Relaxed structures from a DFT study of a Ge vacancy near the interface of SiO2 on Si0.75Ge0.25(001) strained to Si

They can include metastable forms and reference structures, such as a clean host or a free molecule. Learned potentials proposed many of the starting structures, and made any amorphous part.

A periodic cell (Ge19H6O69Si113, charge +2), relaxed in HSE06:
207
Lattice="10.8886 0 0 0 10.8886 0 0.5327 0.1803 30.2467" pbc="T T T"
O 2.828 8.212 0.196
O 8.331 2.736 0.292
Si 4.418 4.139 0.638
Si 1.669 7.114 0.605
Si 1.285 1.29 0.723
Si 3.946 9.337 0.652
Si 7.257 1.583 0.771
Si 7.464 7.4 0.815
Si 9.158 9.126 0.771
Si 9.45 3.801 0.862
Si 2.83 5.439 1.86
Si 2.828 0.054 1.991
Si 8.336 5.54 2.009
Si 0.108 8.216 1.979
Si 5.585 8.236 1.981
Si 5.688 2.788 2.06
Si 8.298 10.874 2.109
Si 0.057 2.626 2.198
Si 4.217 1.434 3.333
Si 1.517 4.095 3.329
Si 4.204 6.8 3.278
Si 7.002 4.162 3.414
Si 9.72 6.831 3.397
Si 1.474 9.566 3.354
Si 6.858 9.595 3.431
Si 9.614 1.298 3.532
Si 2.889 2.79 4.723
Ge 5.536 5.466 4.747
Si 2.873 8.2 4.669
Si 8.301 8.214 4.703
Ge 5.513 0.078 4.817
Si 8.323 2.776 4.795
Ge 0.164 5.433 4.781
Ge 0.132 10.841 4.843
Ge 1.524 1.422 6.147
Ge 6.948 6.866 6.132
Si 4.151 9.539 6.138
Ge 6.926 1.478 6.229
Si 4.203 4.112 6.174
Si 9.675 4.077 6.184
Ge 1.559 6.855 6.169
Si 9.602 9.498 6.18
Si 8.296 5.446 7.501
Si 5.532 8.212 7.499
Si 10.994 8.2 7.529
Si 2.85 10.911 7.53
Si 8.314 10.913 7.541
Si 0.139 2.748 7.561
Si 5.552 2.857 7.624
Si 2.909 5.465 7.584
Si 4.186 1.425 8.87
Si 9.631 1.401 8.908
Si 1.532 4.085 8.898
Si 9.65 6.759 8.867
Si 1.468 9.549 8.867
Si 6.86 9.573 8.863
Si 6.971 4.222 9.001
Si 4.242 6.892 8.952
Si 8.378 8.29 10.061
Si 2.817 8.227 10.249
Si 2.921 2.79 10.273
Si 8.279 2.753 10.287
Ge 11.028 5.421 10.274
Ge 5.509 10.943 10.267
Ge 10.992 10.888 10.267
Ge 5.686 5.699 10.493
Si 4.174 9.536 11.633
Ge 1.565 1.377 11.653
Ge 6.888 1.419 11.704
Si 9.668 4.047 11.653
Si 4.279 4.137 11.708
Ge 1.534 6.797 11.675
Si 9.592 9.466 11.652
Si 5.583 8.047 12.782
Si 10.942 8.095 12.99
Si 8.207 10.798 12.962
Si 11.044 2.685 13.063
Si 2.899 5.406 13.071
Si 2.871 10.875 13.127
Si 5.523 2.768 13.153
Si 8.439 5.264 13.215
Si 9.598 1.252 14.227
Si 4.3 6.839 14.312
Si 1.424 9.419 14.302
Si 6.876 9.383 14.286
Si 1.554 4.021 14.401
Si 4.18 1.386 14.541
Si 6.921 4.106 14.527
Si 9.633 6.822 14.481
Si 2.838 8.133 15.641
Si 10.892 10.729 15.58
Si 8.39 2.625 15.667
Ge 11.077 5.375 15.777
Si 8.226 8.186 15.788
Ge 5.59 10.817 15.794
Si 3.021 2.933 15.95
Ge 5.759 5.745 15.856
O 1.037 0.878 16.297
Si 10.065 3.602 16.962
Si 7.277 1.127 17.087
Si 4.187 4.582 17.079
Si 1.804 6.571 17.076
Si 3.973 9.579 17.05
Si 9.389 9.732 17.064
O 2.305 2.593 17.43
Si 0.793 1.989 17.454
Ge 6.932 7.159 17.529
O 2.987 5.577 17.6
O 8.357 10.896 17.596
H 3.033 10.55 17.67
O 6.735 2.01 18.334
O 5.005 4.001 18.346
H 9.599 3.998 18.298
O 1.076 7.234 18.357
O 9.942 8.922 18.362
Si 5.321 8.565 18.626
O 11.166 1.223 18.767
Si 6.302 3.384 19.084
O 7.54 4.443 19.117
Si 10.616 7.661 19.14
O 9.594 6.39 19.163
Si 8.025 5.98 19.398
O 5.899 9.867 19.439
O 4.727 7.535 19.747
Si 10.919 1.249 20.371
O 5.85 3.051 20.571
O 11.043 8.154 20.607
O 9.335 1.199 20.74
O 0.691 2.614 20.879
O 0.702 10.779 20.948
O 4.628 0.775 21.025
O 7.773 6.282 20.971
Si 5.631 10.408 20.958
O 3.269 2.986 21.222
Si 4.561 7.66 21.369
Si 4.71 2.332 21.463
O 7.042 10.893 21.537
Si 10.931 9.441 21.589
O 1.593 4.968 21.653
O 3.043 7.258 21.725
Si 8.592 0.25 21.843
Si 1.796 3.351 21.794
O 4.945 9.184 21.769
O 9.351 9.711 21.821
O 5.543 6.662 22.154
Si 7.027 6.096 22.415
Si 2.331 6.077 22.573
O 6.98 4.542 22.866
O 5.215 2.525 22.982
O 0.777 9.153 22.981
O 8.729 0.928 23.288
O 1.543 2.797 23.283
O 3.477 5.26 23.365
O 7.707 6.954 23.602
O 1.342 6.709 23.671
Si 6.2 3.491 23.833
H 1.963 3.21 24.041
Si 0.654 8.078 24.179
O 10.009 7.761 24.476
Si 8.092 1.205 24.739
O 7.208 2.555 24.667
O 5.33 4.34 24.899
Si 3.923 5.119 24.9
Si 8.581 7.229 24.94
O 7.187 10.812 25.178
O 1.339 8.657 25.501
O 2.743 4.221 25.563
O 4.071 6.57 25.573
O 9.325 1.46 25.75
O 8.738 5.834 25.763
O 7.945 8.374 25.901
O 5.433 8.842 25.978
H 2.819 10.621 26.1
Si 6.879 9.564 26.169
O 0.758 2.707 26.412
Si 4.534 7.671 26.664
Si 2.131 9.454 26.66
Si 10.152 2.253 26.877
Si 2.033 3.585 26.863
O 9.355 3.627 27.233
Si 8.972 5.207 27.234
O 3.226 8.404 27.276
O 3.118 2.647 27.602
O 5.303 4.171 27.679
O 6.919 10.194 27.672
O 1.625 4.795 27.844
O 5.383 6.854 27.789
O 1.085 9.967 27.793
O 5.37 1.47 28.011
O 10.181 6.041 27.953
O 10.34 1.202 28.107
O 7.606 5.399 28.072
Si 4.571 2.847 28.269
Si 6.024 5.473 28.34
Si 6.162 0.255 28.736
Si 0.582 5.554 28.802
Si 11.024 10.79 28.801
O 9.926 9.775 29.45
O 1.389 6.753 29.534
H 7.703 7.321 29.637
O 5.123 10.227 29.581
O 7.23 0.957 29.723
O 4.416 3.153 29.86
O 10.926 4.504 29.898
H 2.378 2.433 30.023
O 5.777 5.393 29.953
O 0.965 0.379 30.107

A periodic cell (Ge19H6O69Si113, charge +1, net moment 1 μB), relaxed in HSE06:
207
Lattice="10.8886 0 0 0 10.8886 0 0.5327 0.1803 30.2467" pbc="T T T"
O 2.834 8.224 0.197
O 8.335 2.746 0.295
Si 4.426 4.148 0.649
Si 1.676 7.125 0.617
Si 1.297 1.308 0.733
Si 3.952 9.348 0.662
Si 7.262 1.594 0.784
Si 7.476 7.42 0.821
Si 9.171 9.143 0.786
Si 9.452 3.813 0.872
Si 2.838 5.45 1.87
Si 2.836 0.067 2
Si 8.341 5.559 2.014
Si 0.118 8.228 1.993
Si 5.597 8.252 1.99
Si 5.696 2.801 2.073
Si 8.306 10.888 2.123
Si 0.061 2.637 2.206
Si 4.224 1.445 3.348
Si 1.52 4.108 3.341
Si 4.219 6.812 3.284
Si 7.009 4.183 3.421
Si 9.724 6.844 3.411
Si 1.486 9.58 3.366
Si 6.865 9.612 3.449
Si 9.62 1.316 3.546
Si 2.895 2.803 4.736
Si 2.891 8.211 4.675
Si 8.306 8.227 4.723
Ge 5.525 0.1 4.839
Si 8.325 2.801 4.804
Ge 0.17 5.45 4.799
Ge 5.545 5.482 4.764
Ge 0.135 10.851 4.853
Ge 1.527 1.433 6.156
Ge 6.941 1.511 6.248
Si 4.21 4.123 6.19
Si 9.671 4.098 6.204
Ge 1.576 6.876 6.173
Ge 6.954 6.879 6.159
Si 4.167 9.546 6.153
Si 9.611 9.514 6.196
Si 8.309 5.474 7.542
Si 5.549 8.234 7.535
Si 11.005 8.196 7.532
Si 2.858 10.921 7.535
Si 0.136 2.759 7.567
Si 2.917 5.482 7.593
Si 8.302 10.924 7.551
Si 5.568 2.889 7.656
Si 4.201 1.428 8.875
Si 9.631 1.41 8.91
Si 1.535 4.095 8.897
Si 9.653 6.824 8.882
Si 1.466 9.564 8.864
Si 6.922 9.562 8.888
Si 4.251 6.894 8.972
Si 6.962 4.278 9.057
Si 2.807 8.231 10.243
Si 8.273 8.17 10.195
Si 2.92 2.789 10.27
Si 8.27 2.759 10.291
Ge 11.017 5.434 10.255
Ge 5.52 10.92 10.253
Ge 10.985 10.887 10.277
Ge 5.68 5.775 10.614
Ge 1.569 1.371 11.638
Si 9.675 4.046 11.641
Si 4.182 9.517 11.625
Si 9.587 9.458 11.603
Ge 6.883 1.407 11.701
Si 4.26 4.132 11.7
Ge 1.526 6.792 11.672
Si 5.578 7.934 12.696
Si 8.21 10.77 12.939
Si 10.931 8.106 12.969
Si 11.04 2.668 13.051
Si 5.508 2.759 13.141
Si 2.877 5.387 13.071
Si 2.875 10.861 13.111
Si 8.449 5.247 13.213
Si 9.584 1.236 14.211
Si 6.861 9.325 14.22
Si 4.279 6.833 14.295
Si 1.42 9.414 14.289
Si 1.538 4.005 14.397
Si 4.177 1.37 14.532
Si 6.911 4.098 14.51
Si 9.636 6.819 14.464
Si 8.379 2.614 15.648
Si 2.827 8.125 15.632
Si 10.883 10.719 15.564
Ge 5.596 10.776 15.749
Ge 11.066 5.367 15.768
Ge 5.742 5.734 15.838
Si 8.213 8.173 15.761
Si 3.013 2.918 15.938
O 1.024 0.855 16.311
Si 10.049 3.593 16.947
Si 3.976 9.568 17.033
Si 9.374 9.717 17.037
Si 7.267 1.106 17.057
Si 4.176 4.571 17.063
Si 1.796 6.56 17.063
Si 0.781 1.987 17.442
O 2.295 2.584 17.424
Ge 6.922 7.146 17.506
O 2.978 5.566 17.593
O 8.351 10.885 17.586
H 3.053 10.55 17.661
O 6.718 1.99 18.31
O 4.989 3.986 18.338
H 9.587 3.974 18.289
O 9.929 8.907 18.341
O 1.069 7.217 18.354
Si 5.321 8.555 18.61
O 11.161 1.243 18.773
Si 6.291 3.366 19.059
O 7.528 4.427 19.109
Si 10.603 7.648 19.119
O 9.583 6.376 19.155
Si 8.01 5.97 19.374
O 5.902 9.852 19.44
O 4.726 7.529 19.742
Si 10.908 1.247 20.369
O 5.845 3.033 20.553
O 11.025 8.145 20.59
O 9.322 1.192 20.739
O 0.675 2.6 20.914
O 0.687 10.77 20.938
O 4.62 0.761 21.023
O 7.762 6.273 20.955
Si 5.626 10.396 20.952
O 3.262 2.973 21.22
Si 4.707 2.321 21.45
Si 4.559 7.652 21.359
O 7.031 10.887 21.546
Si 10.919 9.429 21.571
O 1.591 4.957 21.662
O 3.041 7.249 21.72
Si 8.584 0.241 21.84
Si 1.795 3.34 21.806
O 4.938 9.176 21.769
O 9.34 9.701 21.817
O 5.539 6.659 22.154
Si 7.027 6.092 22.399
Si 2.33 6.072 22.573
O 6.979 4.539 22.856
O 5.215 2.521 22.97
O 0.771 9.144 22.962
O 8.733 0.917 23.287
O 1.562 2.795 23.302
O 3.477 5.26 23.367
O 7.711 6.945 23.592
O 1.341 6.707 23.67
Si 6.2 3.487 23.82
H 1.984 3.221 24.053
Si 0.652 8.079 24.168
O 10.007 7.767 24.47
Si 8.099 1.207 24.735
O 7.21 2.552 24.654
O 5.332 4.332 24.892
Si 3.931 5.121 24.9
Si 8.579 7.228 24.932
O 7.195 10.817 25.185
O 1.338 8.667 25.486
O 2.748 4.233 25.571
O 4.092 6.575 25.565
O 9.334 1.474 25.741
O 8.744 5.838 25.759
O 7.94 8.373 25.892
O 5.434 8.854 25.988
H 2.825 10.619 26.095
Si 6.883 9.57 26.176
O 0.766 2.717 26.418
Si 4.539 7.675 26.665
Si 2.129 9.456 26.654
Si 10.158 2.262 26.877
Si 2.041 3.594 26.874
O 9.359 3.635 27.229
Si 8.981 5.216 27.234
O 3.219 8.397 27.265
O 3.131 2.655 27.604
O 5.315 4.178 27.677
O 6.929 10.201 27.678
O 5.386 6.859 27.79
O 1.082 9.973 27.78
O 1.634 4.802 27.854
O 10.194 6.049 27.943
O 5.381 1.476 28.01
O 10.342 1.205 28.099
O 7.613 5.412 28.068
Si 4.584 2.854 28.274
Si 6.032 5.48 28.346
Si 6.17 0.262 28.746
Si 0.588 5.564 28.812
Si 11.035 10.801 28.803
O 1.394 6.763 29.54
O 9.943 9.79 29.46
H 7.72 7.351 29.638
O 5.127 10.233 29.581
O 7.236 0.969 29.729
O 4.432 3.163 29.86
O 10.92 4.512 29.895
H 2.391 2.461 30.044
O 5.786 5.399 29.954
O 0.996 0.403 30.085

A periodic cell (Ge19H6O69Si113), relaxed in HSE06:
207
Lattice="10.8886 0 0 0 10.8886 0 0.5327 0.1803 30.2467" pbc="T T T"
O 2.831 8.197 0.181
O 8.335 2.717 0.28
Si 4.422 4.133 0.642
Si 1.673 7.101 0.613
Si 1.29 1.273 0.725
Si 3.949 9.319 0.656
Si 7.258 1.57 0.776
Si 7.466 7.377 0.808
Si 9.155 9.105 0.764
Si 9.451 3.783 0.865
Si 2.836 5.425 1.859
Si 2.827 0.032 1.992
Si 8.336 5.521 2.009
Si 0.104 8.199 1.976
Si 5.589 8.21 1.976
Si 5.69 2.777 2.056
Si 8.297 10.85 2.103
Si 0.061 2.606 2.192
Si 4.22 1.417 3.325
Si 1.527 4.072 3.318
Si 4.206 6.782 3.283
Si 7.006 4.14 3.418
Si 9.721 6.809 3.399
Si 1.468 9.547 3.354
Si 6.863 9.564 3.429
Si 9.62 1.27 3.523
Si 2.887 2.764 4.72
Si 2.858 8.175 4.668
Si 8.309 8.194 4.717
Ge 5.514 0.054 4.796
Si 8.322 2.736 4.79
Ge 0.18 5.409 4.767
Ge 5.538 5.445 4.752
Ge 0.13 10.819 4.852
Ge 6.952 6.842 6.138
Si 4.131 9.538 6.115
Ge 1.526 1.398 6.158
Ge 6.938 1.417 6.217
Si 9.706 4.03 6.153
Si 4.198 4.08 6.169
Ge 1.547 6.834 6.173
Si 9.616 9.479 6.203
Si 8.344 5.398 7.454
Si 5.517 8.231 7.461
Si 0.145 2.716 7.581
Si 5.552 2.787 7.583
Si 2.902 5.443 7.575
Si 10.986 8.155 7.56
Si 2.84 10.887 7.553
Si 8.3 10.866 7.573
Si 4.19 1.396 8.89
Si 9.635 1.365 8.935
Si 1.531 4.072 8.916
Si 6.995 4.136 8.885
Si 9.604 6.762 8.867
Si 4.256 6.875 8.892
Si 1.474 9.51 8.903
Si 6.887 9.492 8.875
Si 7.949 7.826 10.178
Si 2.972 2.824 10.295
Si 8.294 2.766 10.293
Ge 10.986 5.41 10.269
Ge 5.966 5.838 10.255
Si 2.87 8.193 10.274
Ge 10.909 10.771 10.312
Ge 5.532 10.892 10.266
Ge 1.538 1.366 11.64
Si 4.425 4.271 11.644
Si 9.393 9.267 11.592
Ge 6.891 1.414 11.699
Si 9.555 4.165 11.709
Ge 1.514 6.791 11.671
Si 4.272 9.459 11.684
Si 11.009 2.744 13.026
Si 2.96 5.447 13.041
Si 5.722 8.05 13.002
Si 10.886 8.082 12.983
Si 8.203 10.768 12.954
Si 5.554 2.828 13.136
Si 8.161 5.585 13.111
Si 2.893 10.861 13.115
Si 9.608 1.257 14.191
Si 1.4 9.421 14.273
Si 1.579 4.05 14.354
Si 4.288 6.877 14.384
Si 6.88 9.49 14.423
Si 4.186 1.43 14.512
Si 6.974 4.149 14.513
Si 9.614 6.798 14.496
Si 8.389 2.628 15.644
Si 10.89 10.746 15.561
Si 2.794 8.16 15.674
Ge 11.101 5.394 15.761
Si 8.269 8.218 15.826
Si 3.023 2.968 15.92
Ge 5.761 5.728 15.88
Ge 5.571 10.918 15.868
O 1.052 0.872 16.296
Si 10.079 3.606 16.922
Si 7.301 1.169 17.115
Si 4.186 4.592 17.096
Si 1.8 6.568 17.096
Si 3.943 9.623 17.067
Si 9.409 9.764 17.085
Si 0.803 2.003 17.426
O 2.311 2.612 17.409
Ge 6.924 7.188 17.517
O 2.996 5.593 17.64
O 8.369 10.922 17.629
H 3.016 10.548 17.773
H 9.608 4.007 18.259
O 6.798 2.042 18.395
O 4.984 3.975 18.372
O 1.079 7.22 18.398
O 9.993 8.985 18.405
Si 5.317 8.583 18.606
O 11.198 1.245 18.765
Si 6.309 3.413 19.097
O 7.529 4.489 19.143
O 9.58 6.437 19.185
Si 10.625 7.688 19.15
Si 8.005 6.036 19.387
O 5.902 9.879 19.445
O 4.732 7.561 19.757
Si 10.927 1.264 20.353
O 5.86 3.089 20.598
O 11.051 8.161 20.635
O 9.342 1.212 20.733
O 0.685 2.627 20.895
O 4.636 0.798 21.031
O 7.764 6.321 20.98
Si 5.634 10.425 20.95
O 0.704 10.799 20.957
O 3.269 2.999 21.233
Si 4.567 7.688 21.367
Si 4.717 2.355 21.462
O 7.044 10.909 21.542
O 1.597 4.985 21.649
Si 10.935 9.46 21.59
O 3.048 7.283 21.734
Si 8.595 0.27 21.831
Si 1.794 3.366 21.793
O 4.945 9.211 21.781
O 9.356 9.733 21.835
O 5.536 6.692 22.179
Si 7.025 6.123 22.412
Si 2.332 6.097 22.563
O 6.979 4.569 22.878
O 5.209 2.544 22.992
O 0.777 9.183 22.992
O 8.724 0.956 23.279
O 1.541 2.827 23.29
O 3.471 5.275 23.364
O 7.714 6.972 23.607
O 1.336 6.723 23.66
Si 6.198 3.511 23.833
H 1.968 3.249 24.04
Si 0.661 8.094 24.175
O 10.018 7.781 24.49
Si 8.088 1.218 24.729
O 7.204 2.57 24.671
O 5.327 4.357 24.902
Si 3.917 5.13 24.896
Si 8.588 7.241 24.941
O 7.186 10.82 25.169
O 1.363 8.66 25.495
O 2.738 4.228 25.556
O 4.058 6.581 25.573
O 9.322 1.463 25.741
O 8.75 5.844 25.759
O 7.951 8.385 25.904
O 5.438 8.841 25.969
H 2.83 10.626 26.107
Si 6.88 9.573 26.165
O 0.761 2.699 26.404
Si 4.54 7.674 26.663
Si 2.139 9.458 26.664
Si 10.154 2.249 26.872
Si 2.033 3.582 26.858
O 9.362 3.628 27.217
Si 8.98 5.208 27.229
O 3.237 8.412 27.28
O 3.125 2.645 27.583
O 5.307 4.164 27.666
O 6.916 10.2 27.665
O 1.62 4.788 27.836
O 5.392 6.846 27.775
O 1.08 9.966 27.78
O 10.187 6.039 27.947
O 5.363 1.462 28.006
O 10.338 1.192 28.093
O 7.607 5.39 28.053
Si 4.572 2.843 28.267
Si 6.028 5.464 28.336
Si 6.157 0.25 28.742
Si 0.582 5.544 28.809
Si 11.018 10.781 28.801
O 9.923 9.76 29.434
O 1.395 6.739 29.529
H 7.713 7.304 29.626
O 5.121 10.213 29.574
O 7.23 0.957 29.713
O 4.412 3.157 29.848
O 10.916 4.484 29.882
O 5.782 5.382 29.941
H 2.385 2.402 30.011
O 0.965 0.37 30.094

A periodic cell (Ge19H6O69Si113, charge -1, net moment 1 μB), relaxed in HSE06:
207
Lattice="10.8886 0 0 0 10.8886 0 0.5327 0.1803 30.2467" pbc="T T T"
O 2.796 8.211 0.204
O 8.297 2.73 0.302
Si 1.642 7.111 0.648
Si 4.396 4.136 0.681
Si 3.915 9.333 0.685
Si 1.266 1.302 0.767
Si 7.226 1.582 0.815
Si 7.431 7.415 0.837
Si 9.136 9.138 0.811
Si 9.412 3.799 0.89
Si 2.802 5.437 1.9
Si 2.796 0.048 2.026
Si 8.296 5.548 2.025
Si 0.078 8.214 2.02
Si 5.55 8.237 2.02
Si 5.658 2.785 2.103
Si 10.901 2.621 2.232
Si 8.267 10.879 2.156
Si 4.162 6.806 3.331
Si 4.184 1.424 3.374
Si 1.473 4.094 3.367
Si 6.967 4.178 3.45
Si 9.67 6.832 3.431
Si 1.442 9.568 3.401
Si 6.825 9.592 3.475
Si 9.573 1.312 3.59
Si 2.815 8.191 4.737
Si 2.852 2.787 4.754
Si 8.273 2.799 4.85
Ge 0.107 5.438 4.82
Ge 5.506 5.48 4.798
Si 8.263 8.213 4.762
Ge 5.481 0.07 4.862
Ge 0.089 10.836 4.892
Ge 1.486 1.424 6.183
Si 4.157 4.113 6.204
Ge 1.454 6.866 6.237
Ge 6.912 6.873 6.21
Si 4.132 9.517 6.19
Si 9.567 9.501 6.246
Ge 6.889 1.479 6.27
Si 9.614 4.111 6.254
Si 10.98 2.757 7.589
Si 2.845 5.477 7.59
Si 8.251 5.478 7.622
Si 5.51 8.219 7.598
Si 2.813 10.894 7.551
Si 8.257 10.912 7.593
Si 5.523 2.866 7.653
Si 10.872 8.166 7.661
Si 4.138 1.432 8.87
Si 9.602 1.407 8.941
Si 1.467 4.109 8.917
Si 1.436 9.537 8.896
Si 4.205 6.814 8.977
Si 6.897 9.56 8.956
Si 6.88 4.237 9.072
Si 9.447 6.862 9.092
Ge 5.489 0.079 10.245
Si 2.824 8.213 10.249
Si 2.85 2.768 10.271
Si 8.266 2.785 10.313
Ge 10.953 5.446 10.294
Ge 10.974 10.884 10.296
Si 7.993 8.188 10.546
Ge 5.635 5.716 10.615
Si 4.232 4.072 11.645
Si 4.278 9.461 11.612
Si 9.591 9.482 11.626
Ge 1.584 1.325 11.666
Ge 6.894 1.408 11.711
Si 9.67 4.046 11.712
Ge 1.528 6.79 11.677
Si 5.944 7.923 12.404
Si 11.089 2.687 13.042
Si 2.947 5.402 13.037
Si 10.942 8.113 12.982
Si 8.268 10.825 12.976
Si 5.526 2.779 13.134
Si 8.343 5.4 13.093
Si 2.95 10.817 13.09
Si 4.477 6.881 14.093
Si 9.656 1.269 14.24
Si 6.908 9.346 14.187
Si 1.479 9.396 14.278
Si 1.602 4.031 14.383
Si 4.222 1.364 14.519
Si 6.994 4.101 14.471
Si 9.663 6.778 14.45
Si 2.957 8.078 15.518
Si 10.949 10.711 15.557
Si 8.413 2.634 15.66
Si 8.272 8.187 15.725
Ge 5.66 10.787 15.737
Ge 11.121 5.391 15.753
Ge 5.791 5.741 15.751
Si 3.062 2.922 15.914
O 1.084 0.83 16.341
Si 10.108 3.612 16.933
Si 4.238 4.592 17
Si 1.879 6.556 17.003
Si 4.031 9.537 16.97
Si 9.422 9.716 17.01
Si 7.329 1.111 17.052
Si 0.833 2.001 17.423
O 2.347 2.597 17.413
Ge 6.969 7.14 17.454
O 3.048 5.57 17.589
H 3.076 10.474 17.621
O 8.409 10.884 17.59
O 6.787 1.977 18.338
O 5.082 4.009 18.268
H 9.695 3.983 18.298
O 1.145 7.246 18.295
O 9.986 8.922 18.334
Si 5.365 8.534 18.559
O 0.33 1.28 18.783
Si 6.354 3.38 19.02
O 7.6 4.429 19.115
Si 10.678 7.655 19.066
O 9.649 6.389 19.15
Si 8.065 5.987 19.333
O 5.934 9.837 19.411
O 4.759 7.532 19.726
Si 10.935 1.26 20.36
O 5.859 3.08 20.518
O 11.103 8.145 20.554
O 9.349 1.197 20.74
O 7.806 6.284 20.933
Si 5.649 10.4 20.902
O 0.71 10.782 20.942
O 4.657 0.781 20.974
O 0.68 2.606 20.955
O 3.279 2.977 21.201
Si 4.594 7.668 21.33
Si 4.737 2.341 21.398
Si 10.943 9.421 21.527
O 7.049 10.887 21.523
O 1.619 4.963 21.676
O 3.082 7.252 21.722
O 4.948 9.198 21.743
Si 8.604 0.221 21.807
Si 1.823 3.344 21.808
O 9.356 9.678 21.756
O 5.58 6.692 22.149
Si 7.067 6.111 22.367
Si 2.364 6.083 22.571
O 5.236 2.535 22.928
O 6.998 4.562 22.851
O 0.754 9.141 22.948
O 8.75 0.851 23.282
O 1.621 2.804 23.314
O 3.501 5.265 23.378
O 7.762 6.954 23.572
O 1.373 6.722 23.669
Si 6.217 3.492 23.788
H 2.042 3.243 24.055
Si 0.671 8.089 24.161
O 10.042 7.753 24.523
O 7.233 2.543 24.604
Si 8.105 1.189 24.713
O 5.346 4.307 24.886
Si 3.95 5.107 24.908
Si 8.592 7.231 24.934
O 7.181 10.822 25.196
O 1.38 8.707 25.457
O 2.76 4.23 25.584
O 4.111 6.556 25.583
O 9.336 1.467 25.722
O 8.721 5.84 25.77
O 7.939 8.383 25.882
O 5.43 8.843 26.002
Si 6.876 9.571 26.186
H 2.844 10.632 26.172
O 0.759 2.716 26.414
Si 4.54 7.661 26.684
Si 2.131 9.454 26.675
Si 10.151 2.251 26.868
Si 2.033 3.591 26.881
O 9.344 3.623 27.212
Si 8.963 5.204 27.24
O 3.212 8.378 27.272
O 3.115 2.646 27.612
O 5.295 4.167 27.688
O 6.91 10.197 27.689
O 5.384 6.848 27.811
O 1.051 9.941 27.783
O 1.612 4.793 27.861
O 10.178 6.033 27.947
O 5.356 1.462 28.026
O 10.33 1.186 28.081
O 7.597 5.386 28.076
Si 4.564 2.844 28.295
Si 6.018 5.462 28.371
Si 6.143 0.246 28.771
Si 0.563 5.544 28.833
Si 11.017 10.789 28.812
O 9.921 9.794 29.479
O 1.365 6.742 29.56
H 7.675 7.365 29.649
O 5.096 10.21 29.59
O 7.206 0.955 29.749
O 4.406 3.159 29.872
O 10.878 4.483 29.894
O 5.767 5.378 29.973
O 0.998 0.411 30.064
H 2.368 2.473 30.099
